Relaxed structures: F-43m InP(100) on P43212 ZnP2(001)

8 cells of InP(100) on 5 of ZnP2(001), with [001] along [120]; the film is strained by −4.3% and −4.3% in the plane and +4.8% along its normal. The learned potential PET-MAD placed the film on the substrate, for up to three pairs of terminations. DFT then relaxed up to 6 Å on each side of the interface, with the rest of the substrate held and the rest of the film rigid, and the same atoms of each slab alone.

The interface (64 In, 144 P and 40 Zn atoms), relaxed in r2SCAN+rVV10:
248
Lattice="5.0366 10.0732 0 -10.0732 5.0366 0 0 0 56" pbc="T T F"
P -1.407 1.012 6.753
P -6.443 6.048 6.753
P -1.407 6.048 6.753
P -6.443 11.085 6.753
P -1.407 11.085 6.753
Zn -8.041 4.403 7.161
Zn -3.005 4.403 7.161
Zn 2.032 4.403 7.161
Zn -3.005 9.44 7.161
Zn 2.032 9.44 7.161
P -2.405 2.392 8.103
P -10.039 5.072 8.148
P -5.003 5.072 8.148
P 0.034 5.072 8.148
P -7.441 7.429 8.103
P -2.405 7.429 8.103
P 2.632 7.429 8.103
P -5.003 10.109 8.148
P 0.034 10.109 8.148
P -2.405 12.465 8.103
P -9.102 6.626 9.346
P -4.066 6.626 9.346
P 0.971 6.626 9.346
P -4.066 11.663 9.346
P 0.971 11.663 9.346
Zn -5.735 3.268 9.493
Zn -0.698 3.268 9.493
Zn -5.735 8.305 9.493
Zn -0.698 8.305 9.493
Zn -5.735 13.341 9.493
Zn -8.33 5.718 11.345
Zn -3.293 5.718 11.345
Zn 1.743 5.718 11.345
Zn -3.293 10.755 11.345
Zn 1.743 10.755 11.345
P -6.642 4.037 11.499
P -1.606 4.037 11.499
P -6.642 9.074 11.499
P -1.606 9.074 11.499
P 3.431 9.074 11.499
P -2.477 2.422 12.728
P -5.078 4.94 12.694
P -0.042 4.94 12.694
P -7.513 7.459 12.728
P -2.477 7.459 12.728
P 2.56 7.459 12.728
P -5.078 9.977 12.694
P -0.042 9.977 12.694
P -2.477 12.495 12.728
P -5.078 15.014 12.694
P -0.913 1.519 13.922
P -5.949 6.556 13.922
P -0.913 6.556 13.922
P -5.949 11.592 13.922
P -0.913 11.592 13.922
Zn -4.262 3.2 14.076
Zn 0.775 3.2 14.076
Zn -4.262 8.236 14.076
Zn 0.775 8.236 14.076
Zn -4.262 13.273 14.076
Zn -6.873 5.811 15.937
Zn -1.837 5.811 15.937
Zn -6.873 10.848 15.937
Zn -1.837 10.848 15.937
Zn 3.2 10.848 15.937
P -3.518 4.124 16.091
P 1.519 4.124 16.091
P -3.518 9.16 16.091
P 1.519 9.161 16.091
P -3.518 14.197 16.091
P -2.615 2.56 17.285
P -5.133 4.995 17.32
P -0.096 4.995 17.32
P -7.651 7.597 17.285
P -2.615 7.597 17.285
P 2.422 7.597 17.285
P -5.133 10.032 17.32
P -0.096 10.032 17.32
P 4.94 10.032 17.32
P -2.615 12.633 17.285
P -6.022 3.403 18.509
P -0.975 3.406 18.479
P -6.032 8.466 18.501
P 4.055 8.45 18.535
Zn 0.684 1.728 18.629
Zn -4.371 6.792 18.621
P -1.034 8.507 18.572
Zn 0.661 6.823 18.656
Zn -4.315 11.794 18.75
Zn 0.689 11.788 18.657
Zn -1.74 4.345 20.423
Zn -6.79 4.246 20.536
Zn -6.791 9.451 20.452
P -8.448 5.979 20.58
P -3.408 6.024 20.565
Zn 3.374 9.239 20.65
P 1.59 10.936 20.631
P 1.605 6.087 20.66
Zn -1.758 9.395 20.71
P -3.474 11.154 20.932
P -2.51 2.513 21.701
P -4.918 5.035 21.721
P -7.621 7.671 21.717
P -0.001 5.147 21.761
P -9.955 5.158 21.904
P -2.67 7.588 21.955
P -5.059 10.056 21.956
P 0.085 10.181 22.032
P 2.531 7.524 22.062
P -2.491 12.746 22.162
P 0.837 3.488 22.921
P -3.947 3.517 22.988
Zn -5.975 6.635 23.033
Zn -0.89 1.797 23.246
P -4.303 8.368 23.167
Zn -1.353 6.287 23.34
P 1.359 8.872 23.296
P -3.872 14.036 23.402
Zn -0.67 11.93 23.53
Zn -6.382 11.082 23.578
P -2.277 4.232 24.215
P -7.334 5.247 24.404
P 2.07 4.395 24.477
P -0.176 7.963 24.549
In -1.662 1.242 25.621
In -5.29 12.03 25.718
In -3.929 8.148 25.822
In -0.556 10.249 25.828
In -6.546 3.289 25.882
In 0.901 6.172 26.013
In -7.944 7.289 25.975
In -3.205 5.502 26.111
P 1.516 10.639 27.258
P -3.595 13.069 27.294
P 0.13 1.78 27.398
P 2.833 6.908 27.422
P -6.008 8.115 27.354
P -2.363 9.426 27.374
P -4.885 4.268 27.488
P -1.056 5.576 27.467
In -4.149 2.369 28.935
In -9.226 4.92 28.902
In -1.662 7.527 28.928
In 2.088 8.773 28.917
In -6.714 9.994 28.923
In -0.415 3.676 28.959
In -5.482 6.234 28.952
In -2.967 11.279 28.951
P -2.304 3.059 30.475
P 1.474 4.318 30.475
P -7.34 5.577 30.475
P -3.563 6.836 30.475
P 0.214 8.095 30.475
P 3.992 9.354 30.475
P -4.822 10.614 30.475
P -1.045 11.873 30.475
In -1.674 1.17 32.018
In -6.711 3.688 32.018
In -2.933 4.947 32.018
In 0.844 6.207 32.018
In -7.97 7.466 32.018
In -4.193 8.725 32.018
In -0.415 9.984 32.018
In -5.452 12.502 32.018
P 0.214 1.8 33.56
P -4.822 4.318 33.56
P -1.045 5.577 33.56
P 2.733 6.836 33.56
P -6.081 8.095 33.56
P -2.304 9.354 33.56
P 1.474 10.614 33.56
P -3.563 13.132 33.56
In -4.193 2.429 35.103
In -0.415 3.688 35.103
In -9.229 4.947 35.103
In -5.452 6.206 35.103
In -1.674 7.466 35.103
In 2.103 8.725 35.103
In -6.711 9.984 35.103
In -2.933 11.243 35.103
P -2.304 3.059 36.645
P 1.474 4.318 36.645
P -7.34 5.577 36.645
P -3.563 6.836 36.645
P 0.214 8.095 36.645
P 3.992 9.354 36.645
P -4.822 10.614 36.645
P -1.045 11.873 36.645
In -1.674 1.17 38.188
In -6.711 3.688 38.188
In -2.933 4.947 38.188
In 0.844 6.207 38.188
In -7.97 7.466 38.188
In -4.193 8.725 38.188
In -0.415 9.984 38.188
In -5.452 12.502 38.188
P 0.214 1.8 39.73
P -4.822 4.318 39.73
P -1.045 5.577 39.73
P 2.733 6.836 39.73
P -6.081 8.095 39.73
P -2.304 9.354 39.73
P 1.474 10.614 39.73
P -3.563 13.132 39.73
In -4.193 2.429 41.273
In -0.415 3.688 41.273
In -9.229 4.947 41.273
In -5.452 6.206 41.273
In -1.674 7.466 41.273
In 2.103 8.725 41.273
In -6.711 9.984 41.273
In -2.933 11.243 41.273
P -2.304 3.059 42.815
P 1.474 4.318 42.815
P -7.34 5.577 42.815
P -3.563 6.836 42.815
P 0.214 8.095 42.815
P 3.992 9.354 42.815
P -4.822 10.614 42.815
P -1.045 11.873 42.815
In -1.678 1.185 44.358
In -6.715 3.703 44.358
In -2.928 4.932 44.36
In 0.84 6.221 44.358
In -7.965 7.45 44.36
In -4.196 8.74 44.358
In -0.41 9.969 44.36
In -5.446 12.487 44.36
P 0.212 1.803 45.92
P -4.825 4.321 45.92
P -1.041 5.571 45.919
P 2.73 6.839 45.92
P -6.078 8.089 45.919
P -2.307 9.357 45.92
P 1.477 10.608 45.919
P -3.56 13.126 45.919
In -4.58 2.297 47.419
In -0.033 3.816 47.432
In -9.617 4.816 47.419
In -5.07 6.335 47.432
In -2.062 7.334 47.419
In 2.485 8.853 47.432
In -7.099 9.852 47.419
In -2.552 11.371 47.432
P 1.482 4.305 49.27
P -3.555 6.824 49.27
P 4 9.342 49.27
P -1.037 11.86 49.27

The strained slab of F-43m InP(100) alone (64 In and 64 P atoms), relaxed in r2SCAN+rVV10:
128
Lattice="5.0366 10.0732 0 -10.0732 5.0366 0 0 0 38.4" pbc="T T F"
P -1.448 3.395 6.723
P 0.649 4.137 6.723
P -0.025 8.228 6.683
In -2.302 7.474 7.511
P -3.981 12.943 7.843
In -1.396 12.703 8.142
In 0.82 6.327 8.22
In -0.318 10.128 8.303
In -2.834 4.867 8.388
In -1.67 1.678 8.534
In -8.125 8.099 8.555
In -4.822 10.684 8.741
P -4.955 4.298 9.628
P -5.867 8.292 9.6
P -2.439 9.335 9.627
P 2.923 6.758 9.686
P 1.595 10.609 9.886
P -3.342 13.08 9.942
P 0.363 1.746 9.957
P -0.968 5.654 9.959
In -4.218 2.501 11.327
In -5.453 6.239 11.26
In 2.191 8.593 11.32
In -0.415 3.692 11.415
In -9.203 4.837 11.425
In -1.726 7.565 11.373
In -6.752 9.951 11.379
In -2.885 11.094 11.423
P -2.3 3.041 12.914
P 1.477 4.3 12.914
P -7.337 5.559 12.914
P -3.559 6.819 12.914
P 0.218 8.078 12.914
P 3.996 9.337 12.914
P -4.818 10.596 12.914
P -1.041 11.855 12.914
In -1.67 1.152 14.456
In -6.707 3.671 14.456
In -2.93 4.93 14.456
In 0.848 6.189 14.456
In -7.966 7.448 14.456
In -4.189 8.707 14.456
In -0.411 9.966 14.456
In -5.448 12.485 14.456
P 0.218 1.782 15.998
P -4.818 4.3 15.998
P -1.041 5.559 15.998
P 2.736 6.819 15.998
P -6.078 8.078 15.998
P -2.3 9.337 15.998
P 1.477 10.596 15.998
P -3.559 13.114 15.998
In -4.189 2.411 17.541
In -0.411 3.671 17.541
In -9.226 4.93 17.541
In -5.448 6.189 17.541
In -1.671 7.448 17.541
In 2.107 8.707 17.541
In -6.707 9.966 17.541
In -2.93 11.226 17.541
P -2.3 3.041 19.083
P 1.477 4.3 19.083
P -7.337 5.559 19.083
P -3.559 6.819 19.083
P 0.218 8.078 19.083
P 3.996 9.337 19.083
P -4.818 10.596 19.083
P -1.041 11.855 19.083
In -1.67 1.152 20.626
In -6.707 3.671 20.626
In -2.93 4.93 20.626
In 0.848 6.189 20.626
In -7.966 7.448 20.626
In -4.189 8.707 20.626
In -0.411 9.966 20.626
In -5.448 12.485 20.626
P 0.218 1.782 22.168
P -4.818 4.3 22.168
P -1.041 5.559 22.168
P 2.736 6.819 22.168
P -6.078 8.078 22.168
P -2.3 9.337 22.168
P 1.477 10.596 22.168
P -3.559 13.114 22.168
In -4.189 2.411 23.711
In -0.411 3.671 23.711
In -9.226 4.93 23.711
In -5.448 6.189 23.711
In -1.671 7.448 23.711
In 2.107 8.707 23.711
In -6.707 9.966 23.711
In -2.93 11.226 23.711
P -2.3 3.041 25.253
P 1.477 4.3 25.253
P -7.337 5.559 25.253
P -3.559 6.819 25.253
P 0.218 8.078 25.253
P 3.996 9.337 25.253
P -4.818 10.596 25.253
P -1.041 11.855 25.253
In -1.674 1.167 26.796
In -6.711 3.685 26.796
In -2.924 4.914 26.798
In 0.844 6.204 26.796
In -7.961 7.433 26.798
In -4.192 8.722 26.796
In -0.406 9.951 26.798
In -5.442 12.469 26.798
P 0.216 1.785 28.358
P -4.821 4.303 28.358
P -1.038 5.553 28.358
P 2.734 6.822 28.358
P -6.074 8.072 28.358
P -2.303 9.34 28.358
P 1.481 10.59 28.358
P -3.556 13.108 28.358
In -0.029 3.799 29.87
In -5.066 6.317 29.87
In -2.058 7.316 29.857
In 2.489 8.835 29.87
In -7.095 9.835 29.857
In -2.548 11.354 29.87
In 0.46 12.353 29.857
In -4.577 14.871 29.857
P 1.486 4.288 31.708
P -3.551 6.806 31.708
P 4.004 9.324 31.708
P -1.033 11.843 31.708

The interface (64 In, 144 P and 40 Zn atoms), relaxed in r2SCAN+rVV10:
248
Lattice="5.0366 10.0732 0 -10.0732 5.0366 0 0 0 56" pbc="T T F"
P -1.407 1.012 6.747
P -6.443 6.048 6.747
P -1.407 6.048 6.747
P -6.443 11.085 6.747
P -1.407 11.085 6.747
Zn -8.041 4.403 7.154
Zn -3.005 4.403 7.154
Zn 2.032 4.403 7.154
Zn -3.005 9.44 7.154
Zn 2.032 9.44 7.154
P -2.405 2.392 8.096
P -10.039 5.072 8.142
P -5.003 5.072 8.142
P 0.034 5.072 8.142
P -7.441 7.429 8.096
P -2.405 7.429 8.096
P 2.632 7.429 8.096
P -5.003 10.109 8.142
P 0.034 10.109 8.142
P -2.405 12.465 8.096
P -9.102 6.626 9.34
P -4.066 6.626 9.34
P 0.971 6.626 9.34
P -4.066 11.663 9.34
P 0.971 11.663 9.34
Zn -5.735 3.268 9.486
Zn -0.698 3.268 9.486
Zn -5.735 8.305 9.486
Zn -0.698 8.305 9.486
Zn -5.735 13.341 9.486
Zn -8.33 5.718 11.339
Zn -3.293 5.718 11.339
Zn 1.743 5.718 11.339
Zn -3.293 10.755 11.339
Zn 1.743 10.755 11.339
P -6.642 4.037 11.493
P -1.606 4.037 11.493
P -6.642 9.074 11.493
P -1.606 9.074 11.493
P 3.431 9.074 11.493
P -2.477 2.422 12.722
P -5.078 4.94 12.687
P -0.042 4.94 12.687
P -7.513 7.459 12.722
P -2.477 7.459 12.722
P 2.56 7.459 12.722
P -5.078 9.977 12.687
P -0.042 9.977 12.687
P -2.477 12.495 12.722
P -5.078 15.014 12.687
P -0.913 1.519 13.916
P -5.949 6.556 13.916
P -0.913 6.556 13.916
P -5.949 11.592 13.916
P -0.913 11.592 13.916
Zn -4.262 3.2 14.07
Zn 0.775 3.2 14.07
Zn -4.262 8.236 14.07
Zn 0.775 8.236 14.07
Zn -4.262 13.273 14.07
Zn -6.873 5.811 15.931
Zn -1.837 5.811 15.931
Zn -6.873 10.848 15.931
Zn -1.837 10.848 15.931
Zn 3.2 10.848 15.931
P -3.518 4.124 16.085
P 1.519 4.124 16.085
P -3.518 9.16 16.085
P 1.519 9.161 16.085
P -3.518 14.197 16.085
P -2.615 2.56 17.279
P -5.133 4.995 17.313
P -0.096 4.995 17.313
P -7.651 7.597 17.279
P -2.615 7.597 17.279
P 2.422 7.597 17.279
P -5.133 10.032 17.313
P -0.096 10.032 17.313
P 4.94 10.032 17.313
P -2.615 12.633 17.279
P -6.031 3.427 18.506
P -1.003 3.443 18.523
P -6.043 8.471 18.514
P -0.975 8.456 18.52
P 4.034 8.467 18.512
Zn -4.353 11.82 18.635
Zn 0.679 1.753 18.661
Zn -4.354 6.804 18.653
Zn 0.696 6.758 18.675
Zn 0.67 11.806 18.666
Zn -6.829 4.371 20.47
Zn -1.745 4.423 20.524
Zn 3.248 9.386 20.51
Zn -6.8 9.339 20.554
Zn -1.655 9.361 20.578
P -3.359 11.043 20.575
P -8.496 6.003 20.657
P 1.557 5.982 20.717
P -3.426 6.115 20.686
P 1.514 11.054 20.722
P 0.006 0.033 21.841
P -2.617 2.654 21.834
P -5.077 5.252 21.805
P -4.949 10.195 21.769
P -2.632 12.719 21.827
P -7.564 7.567 21.935
P 2.533 7.588 21.884
P -0.009 5.143 21.994
P -2.483 7.637 21.983
P 0.054 10.157 22.084
P -4.235 3.583 22.926
P 0.923 3.436 23.013
Zn -0.882 1.775 23.14
P -4.033 8.717 23.071
P -4.07 13.635 23.142
P 1.075 8.495 23.172
Zn -5.715 11.87 23.268
Zn -0.955 12.049 23.301
Zn -5.71 6.968 23.419
Zn -0.712 6.903 23.535
In -2.357 9.785 24.818
In -3.627 4.614 25.128
P -1.699 1.196 25.341
In 2.512 8.757 25.4
In 0.832 2.637 25.459
P -2.191 12.186 25.526
P -6.249 11.452 25.57
P -4.933 6.629 25.713
P -8.323 5.395 25.755
P -1.178 7.828 25.769
P -0.009 4.876 26.011
P -3.118 2.533 26.351
In -4.27 11.58 27.172
In 2.201 5.173 27.259
In -3.151 7.615 27.337
In -0.17 0.206 27.377
In 0.701 8.65 27.401
In -0.472 12.295 27.385
In -6.699 6.129 27.518
In -1.495 3.934 27.784
P -3.64 9.623 28.812
P -7.3 8.21 28.866
P -4.853 13.323 28.915
P -6.004 4.207 28.956
P -2.412 5.868 29.024
P 1.488 6.862 29.002
P 0.229 10.537 28.995
P -1.001 1.873 29.066
In 0.842 2.523 30.503
In -4.195 5.041 30.503
In -0.417 6.3 30.503
In 3.36 7.56 30.503
In -5.454 8.819 30.503
In -1.676 10.078 30.503
In 2.101 11.337 30.503
In -2.935 13.855 30.503
P -3.565 3.152 32.046
P 0.212 4.412 32.046
P -8.602 5.671 32.046
P -4.824 6.93 32.046
P -1.047 8.189 32.046
P 2.731 9.448 32.046
P -6.083 10.707 32.046
P -2.306 11.967 32.046
In -1.676 3.782 33.588
In 2.101 5.041 33.588
In -6.713 6.3 33.588
In -2.936 7.56 33.588
In 0.842 8.819 33.588
In 4.619 10.078 33.588
In -4.195 11.337 33.588
In -0.417 12.596 33.588
P -1.047 1.893 35.13
P -6.083 4.412 35.13
P -2.306 5.671 35.13
P 1.472 6.93 35.13
P -7.343 8.189 35.13
P -3.565 9.448 35.13
P 0.212 10.707 35.13
P -4.824 13.226 35.13
In 0.842 2.523 36.673
In -4.195 5.041 36.673
In -0.417 6.3 36.673
In 3.36 7.56 36.673
In -5.454 8.819 36.673
In -1.676 10.078 36.673
In 2.101 11.337 36.673
In -2.935 13.855 36.673
P -3.565 3.152 38.215
P 0.212 4.412 38.215
P -8.602 5.671 38.215
P -4.824 6.93 38.215
P -1.047 8.189 38.215
P 2.731 9.448 38.215
P -6.083 10.707 38.215
P -2.306 11.967 38.215
In -1.676 3.782 39.758
In 2.101 5.041 39.758
In -6.713 6.3 39.758
In -2.936 7.56 39.758
In 0.842 8.819 39.758
In 4.619 10.078 39.758
In -4.195 11.337 39.758
In -0.417 12.596 39.758
P -1.047 1.893 41.3
P -6.083 4.412 41.3
P -2.306 5.671 41.3
P 1.472 6.93 41.3
P -7.343 8.189 41.3
P -3.565 9.448 41.3
P 0.212 10.707 41.3
P -4.824 13.226 41.3
In 0.842 2.523 42.843
In -4.195 5.041 42.843
In -0.417 6.3 42.843
In 3.36 7.56 42.843
In -5.454 8.819 42.843
In -1.676 10.078 42.843
In 2.101 11.337 42.843
In -2.935 13.855 42.843
P -3.515 3.116 44.385
P 0.168 4.447 44.383
P -8.552 5.634 44.385
P -4.868 6.965 44.383
P -0.997 8.152 44.385
P 2.687 9.484 44.383
P -6.033 10.671 44.385
P -2.35 12.002 44.383
In 2.107 5.033 45.879
In -2.929 7.551 45.879
In 4.625 10.07 45.879
In -0.411 12.588 45.879
In -1.67 3.779 46.011
In -6.707 6.297 46.011
In 0.848 8.816 46.011
In -4.189 11.334 46.011
P -0.207 2.146 47.439
P -5.243 4.664 47.439
P 2.312 7.183 47.439
P -2.725 9.701 47.439
P -3.141 5.417 47.459
P -8.178 7.936 47.459
P -0.623 10.454 47.459
P -5.66 12.972 47.459
In 1.579 5.078 49.332
In -3.457 7.596 49.332
In 4.098 10.115 49.332
In -0.939 12.633 49.332

The strained slab of F-43m InP(100) alone (64 In and 64 P atoms), relaxed in r2SCAN+rVV10:
128
Lattice="5.0366 10.0732 0 -10.0732 5.0366 0 0 0 38.4" pbc="T T F"
In 0.864 2.627 7.255
In -4.173 5.142 7.256
In 3.38 7.666 7.256
In -1.656 10.181 7.255
P -3.425 2.899 7.573
P 0.116 4.869 7.571
P -8.462 5.421 7.571
P -4.92 7.385 7.572
P -0.908 7.938 7.571
P 2.633 9.908 7.573
P -5.945 10.459 7.571
P -2.403 12.423 7.571
In -1.654 3.885 9.195
In 2.122 5.145 9.196
In -6.692 6.403 9.196
In -2.914 7.661 9.196
In 0.862 8.922 9.196
In 4.642 10.181 9.196
In -4.174 11.44 9.196
In -0.397 12.698 9.196
P -1.016 1.999 10.748
P -6.053 4.517 10.748
P -2.292 5.77 10.749
P 1.502 7.037 10.748
P -7.329 8.29 10.748
P -3.535 9.554 10.748
P 0.226 10.808 10.749
P -4.811 13.327 10.748
In 0.864 2.627 12.287
In -4.173 5.146 12.287
In -0.396 6.405 12.287
In 3.382 7.664 12.287
In -5.432 8.923 12.287
In -1.655 10.182 12.287
In 2.123 11.441 12.287
In -2.914 13.96 12.287
P -3.543 3.257 13.83
P 0.234 4.516 13.83
P -8.58 5.775 13.83
P -4.803 7.035 13.83
P -1.025 8.294 13.83
P 2.752 9.553 13.83
P -6.062 10.812 13.83
P -2.284 12.071 13.83
In -1.655 3.887 15.372
In 2.123 5.146 15.372
In -6.691 6.405 15.372
In -2.914 7.664 15.372
In 0.864 8.923 15.372
In 4.641 10.182 15.372
In -4.173 11.441 15.372
In -0.396 12.701 15.372
P -1.025 1.998 16.915
P -6.062 4.516 16.915
P -2.284 5.775 16.915
P 1.493 7.035 16.915
P -7.321 8.294 16.915
P -3.544 9.553 16.915
P 0.234 10.812 16.915
P -4.803 13.33 16.915
In 0.864 2.627 18.457
In -4.173 5.146 18.457
In -0.396 6.405 18.457
In 3.382 7.664 18.457
In -5.432 8.923 18.457
In -1.655 10.182 18.457
In 2.123 11.441 18.457
In -2.914 13.96 18.457
P -3.543 3.257 20
P 0.234 4.516 20
P -8.58 5.775 20
P -4.803 7.035 20
P -1.025 8.294 20
P 2.752 9.553 20
P -6.062 10.812 20
P -2.284 12.071 20
In -1.655 3.887 21.542
In 2.123 5.146 21.542
In -6.691 6.405 21.542
In -2.914 7.664 21.542
In 0.864 8.923 21.542
In 4.641 10.182 21.542
In -4.173 11.441 21.542
In -0.396 12.701 21.542
P -1.025 1.998 23.085
P -6.062 4.516 23.085
P -2.284 5.775 23.085
P 1.493 7.035 23.085
P -7.321 8.294 23.085
P -3.544 9.553 23.085
P 0.234 10.812 23.085
P -4.803 13.33 23.085
In 0.864 2.627 24.627
In -4.173 5.146 24.627
In -0.396 6.405 24.627
In 3.382 7.664 24.627
In -5.432 8.923 24.627
In -1.655 10.182 24.627
In 2.123 11.441 24.627
In -2.914 13.96 24.627
P -3.493 3.22 26.169
P 0.19 4.551 26.168
P -8.53 5.738 26.169
P -4.847 7.07 26.168
P -0.975 8.257 26.169
P 2.708 9.588 26.168
P -6.012 10.775 26.169
P -2.328 12.106 26.168
In 2.129 5.138 27.663
In -2.908 7.656 27.663
In 4.647 10.174 27.663
In -0.389 12.693 27.663
In -1.649 3.883 27.796
In -6.685 6.402 27.796
In 0.87 8.92 27.796
In -4.167 11.438 27.796
P -0.185 2.25 29.223
P -5.222 4.769 29.223
P -3.12 5.522 29.243
P 2.333 7.287 29.223
P -8.156 8.04 29.243
P -2.703 9.805 29.223
P -0.602 10.558 29.243
P -5.638 13.077 29.243
In 1.601 5.183 31.116
In -3.436 7.701 31.116
In 4.119 10.219 31.116
In -0.917 12.737 31.116
